Relaxed structures: R-3m LaCuO2(11-20) on Cmcm TlI(001)

3 cells of LaCuO2(11-20) on 4 of TlI(001), with [1-100] along [1-10]; the film is strained by +4.5% and +0.7% in the plane and −2.2% along its normal. The learned potential PET-MAD placed the film on the substrate, for up to three pairs of terminations. DFT then relaxed up to 6 Å on each side of the interface, with the rest of the substrate held and the rest of the film rigid, and the same atoms of each slab alone.

The interface (30 Cu, 28 I, 30 La, 60 O and 28 Tl atoms), relaxed in r2SCAN+rVV10:
176
Lattice="-2.2963 6.4261 0 -16.0742 -6.4261 0 0 0 50.4" pbc="T T F"
I -13.782 -4.901 7.633
I -11.485 1.525 7.633
I -6.893 1.525 7.633
I -2.3 1.525 7.633
Tl -13.785 -1.477 7.705
Tl -9.192 -1.477 7.705
Tl -4.6 -1.477 7.705
Tl -2.304 4.949 7.705
Tl -16.076 -5.119 10.219
I -16.077 -1.808 10.249
I -11.485 -1.808 10.249
I -6.892 -1.808 10.249
Tl -13.779 1.307 10.219
Tl -9.187 1.307 10.219
Tl -4.594 1.307 10.219
I -4.596 4.618 10.249
I -13.778 -4.674 12.925
Tl -13.778 -1.353 12.925
Tl -9.185 -1.353 12.925
Tl -4.593 -1.353 12.925
I -11.482 1.752 12.925
I -6.889 1.752 12.925
I -2.296 1.752 12.925
Tl -2.296 5.073 12.925
Tl -16.074 -5.073 15.533
I -16.074 -1.752 15.533
I -11.482 -1.752 15.533
I -6.889 -1.752 15.533
Tl -13.778 1.353 15.533
Tl -9.185 1.353 15.533
Tl -4.593 1.353 15.533
I -4.593 4.674 15.533
I -13.778 -4.674 18.14
Tl -13.778 -1.353 18.14
Tl -9.185 -1.353 18.14
Tl -4.593 -1.353 18.14
I -11.482 1.752 18.14
I -6.889 1.752 18.14
I -2.296 1.752 18.14
Tl -2.296 5.073 18.14
Tl -4.567 1.236 20.551
Tl -13.792 1.294 20.63
I -4.574 4.707 20.593
I -16.028 -1.543 20.691
Tl -9.207 1.328 20.666
Tl -16.133 -4.91 20.825
I -6.909 -1.754 20.846
I -11.516 -1.718 20.867
I -2.594 1.944 23.031
Tl -9.161 -1.853 23.498
Tl -2.093 5.172 23.55
Tl -5.964 1.04 23.841
Tl -12.174 -4.575 24.111
I -10.842 1.028 24.176
I -15.234 -3.389 24.411
I -6.302 4.808 24.461
O -11.59 -3.008 25.997
La -13.197 -1.259 26.102
Cu -16.646 -0.192 26.137
O -14.915 0.362 26.051
La -1.779 0.878 26.128
O -6.963 1.332 26.146
La -8.649 3.008 26.123
O -2.295 5.689 26.119
Cu -9.869 -2.484 26.189
O -8.153 -1.934 26.186
Cu -5.242 1.832 26.429
O -3.531 2.299 26.515
La -7.573 -0.264 27.821
La -2.875 4.091 27.831
La -12.145 -4.509 27.851
Cu -15.489 -3.387 27.914
O -13.822 -2.639 27.861
O -5.746 -1.995 27.875
Cu -4.059 -1.28 27.915
O -2.372 -0.578 27.89
O -12.623 0.164 27.865
Cu -10.962 0.896 27.916
O -9.287 1.59 27.891
O -1.064 2.293 27.888
O -11.478 -3.062 29.725
Cu -9.793 -2.379 29.734
O -6.88 1.211 29.725
Cu -5.198 1.92 29.718
O -8.118 -1.684 29.776
La -13.225 -1.27 29.788
Cu -16.673 -0.201 29.751
O -14.988 0.487 29.752
La -1.773 0.87 29.771
O -3.52 2.633 29.789
La -8.601 3.008 29.782
O -2.276 5.543 29.774
La -12.073 -4.487 31.632
Cu -15.518 -3.417 31.63
O -13.824 -2.726 31.63
O -5.731 -1.965 31.632
Cu -4.036 -1.275 31.63
O -2.342 -0.584 31.63
La -7.481 -0.203 31.632
O -12.62 0.177 31.632
Cu -10.925 0.867 31.63
O -9.231 1.558 31.63
O -1.139 2.319 31.632
La -2.888 4.081 31.632
O -11.472 -3.036 33.506
Cu -9.777 -2.346 33.504
O -8.083 -1.655 33.504
La -13.221 -1.274 33.506
Cu -16.666 -0.204 33.504
O -14.972 0.487 33.504
La -1.74 0.868 33.506
O -6.879 1.248 33.506
Cu -5.184 1.938 33.504
O -3.49 2.629 33.504
La -8.629 3.01 33.506
O -2.287 5.532 33.506
La -12.073 -4.487 35.38
Cu -15.518 -3.417 35.378
O -13.824 -2.726 35.378
O -5.731 -1.965 35.38
Cu -4.036 -1.275 35.378
O -2.342 -0.584 35.378
La -7.481 -0.203 35.38
O -12.62 0.177 35.38
Cu -10.925 0.867 35.378
O -9.231 1.558 35.378
O -1.139 2.319 35.38
La -2.888 4.081 35.38
O -11.472 -3.036 37.254
Cu -9.777 -2.346 37.252
O -8.083 -1.655 37.252
La -13.221 -1.274 37.254
Cu -16.666 -0.204 37.252
O -14.972 0.487 37.252
La -1.74 0.868 37.254
O -6.879 1.248 37.254
Cu -5.184 1.938 37.252
O -3.49 2.629 37.252
La -8.629 3.01 37.254
O -2.287 5.532 37.254
La -12.071 -4.487 39.075
Cu -15.519 -3.42 39.135
O -13.825 -2.723 39.115
O -5.733 -1.973 39.116
Cu -4.037 -1.278 39.135
O -2.343 -0.581 39.115
La -7.478 -0.203 39.075
O -12.622 0.169 39.116
Cu -10.926 0.864 39.135
O -9.232 1.561 39.115
O -1.14 2.311 39.116
La -2.885 4.082 39.075
O -11.43 -3.091 41.002
Cu -9.779 -2.342 40.968
O -8.127 -1.595 40.999
Cu -16.668 -0.2 40.968
O -15.016 0.547 40.999
O -6.838 1.193 41.002
Cu -5.186 1.942 40.968
O -3.534 2.689 40.999
O -2.245 5.477 41.002
La -13.231 -1.278 41.072
La -1.75 0.864 41.072
La -8.639 3.006 41.072
Cu -15.52 -3.425 42.544
Cu -4.039 -1.283 42.544
Cu -10.928 0.859 42.544
O -13.773 -2.996 42.621
O -5.784 -1.72 42.622
O -2.292 -0.854 42.621
O -12.673 0.422 42.622
O -9.181 1.288 42.621
O -1.192 2.564 42.622
La -12.065 -4.486 42.735
La -7.472 -0.202 42.735
La -2.879 4.082 42.735

The strained slab of R-3m LaCuO2(11-20) alone (30 Cu, 30 La and 60 O atoms), relaxed in r2SCAN+rVV10:
120
Lattice="-2.2963 6.4261 0 -16.0742 -6.4261 0 0 0 30.24" pbc="T T F"
La -13.212 -1.278 6.849
La -1.731 0.864 6.849
La -8.619 3.006 6.849
O -11.508 -2.804 6.927
O -8.041 -1.913 6.928
O -14.93 0.229 6.928
O -6.916 1.48 6.926
O -3.448 2.371 6.928
O -2.323 5.764 6.927
Cu -9.775 -2.358 6.982
Cu -16.664 -0.216 6.982
Cu -5.182 1.926 6.982
La -12.077 -4.496 8.481
O -13.866 -2.694 8.547
O -2.385 -0.552 8.547
La -7.485 -0.212 8.481
O -9.274 1.591 8.547
La -2.892 4.072 8.481
Cu -15.516 -3.419 8.581
O -5.683 -2.004 8.551
Cu -4.035 -1.276 8.581
O -12.572 0.138 8.551
Cu -10.924 0.866 8.581
O -1.091 2.28 8.551
O -11.466 -3.038 10.442
Cu -9.777 -2.354 10.422
O -8.089 -1.668 10.444
Cu -16.666 -0.212 10.422
O -14.978 0.474 10.443
O -6.874 1.246 10.441
Cu -5.185 1.93 10.421
O -3.497 2.616 10.443
O -2.281 5.53 10.442
La -13.222 -1.281 10.479
La -1.74 0.861 10.479
La -8.629 3.003 10.479
La -12.073 -4.493 12.31
Cu -15.518 -3.424 12.308
O -13.824 -2.733 12.308
O -5.732 -1.971 12.309
Cu -4.036 -1.282 12.308
O -2.342 -0.591 12.308
La -7.481 -0.209 12.31
O -12.62 0.171 12.309
Cu -10.925 0.86 12.308
O -9.231 1.551 12.308
O -1.139 2.313 12.309
La -2.888 4.075 12.31
O -11.472 -3.042 14.183
Cu -9.777 -2.353 14.182
O -8.083 -1.662 14.182
La -13.222 -1.28 14.184
Cu -16.666 -0.211 14.182
O -14.972 0.48 14.182
La -1.74 0.862 14.184
O -6.88 1.242 14.183
Cu -5.184 1.931 14.182
O -3.491 2.622 14.182
La -8.629 3.004 14.184
O -2.287 5.526 14.183
La -12.073 -4.493 16.058
Cu -15.518 -3.424 16.056
O -13.824 -2.733 16.056
O -5.732 -1.971 16.057
Cu -4.036 -1.282 16.056
O -2.342 -0.591 16.056
La -7.481 -0.209 16.058
O -12.62 0.171 16.057
Cu -10.925 0.86 16.056
O -9.231 1.551 16.056
O -1.139 2.313 16.057
La -2.888 4.075 16.058
O -11.472 -3.042 17.931
Cu -9.777 -2.353 17.93
O -8.083 -1.662 17.93
La -13.222 -1.28 17.932
Cu -16.666 -0.211 17.93
O -14.972 0.48 17.93
La -1.74 0.862 17.932
O -6.88 1.242 17.931
Cu -5.184 1.931 17.93
O -3.491 2.622 17.93
La -8.629 3.004 17.932
O -2.287 5.526 17.931
La -12.071 -4.493 19.753
Cu -15.519 -3.427 19.813
O -13.825 -2.729 19.793
O -5.733 -1.98 19.794
Cu -4.038 -1.285 19.813
O -2.344 -0.587 19.793
La -7.478 -0.209 19.753
O -12.622 0.162 19.794
Cu -10.927 0.857 19.813
O -9.233 1.555 19.793
O -1.141 2.304 19.794
La -2.886 4.075 19.753
Cu -9.779 -2.349 21.645
Cu -16.668 -0.207 21.645
Cu -5.186 1.935 21.645
O -11.431 -3.098 21.679
O -8.127 -1.602 21.677
La -13.231 -1.284 21.75
O -15.016 0.54 21.677
La -1.75 0.858 21.75
O -6.838 1.186 21.679
O -3.534 2.682 21.677
La -8.639 3 21.75
O -2.245 5.47 21.679
Cu -15.521 -3.432 23.222
Cu -4.039 -1.29 23.222
Cu -10.928 0.852 23.222
O -13.774 -3.003 23.299
O -5.785 -1.727 23.3
O -2.292 -0.861 23.299
O -12.674 0.415 23.3
O -9.181 1.282 23.299
O -1.192 2.557 23.3
La -12.065 -4.493 23.413
La -7.472 -0.209 23.413
La -2.88 4.075 23.413
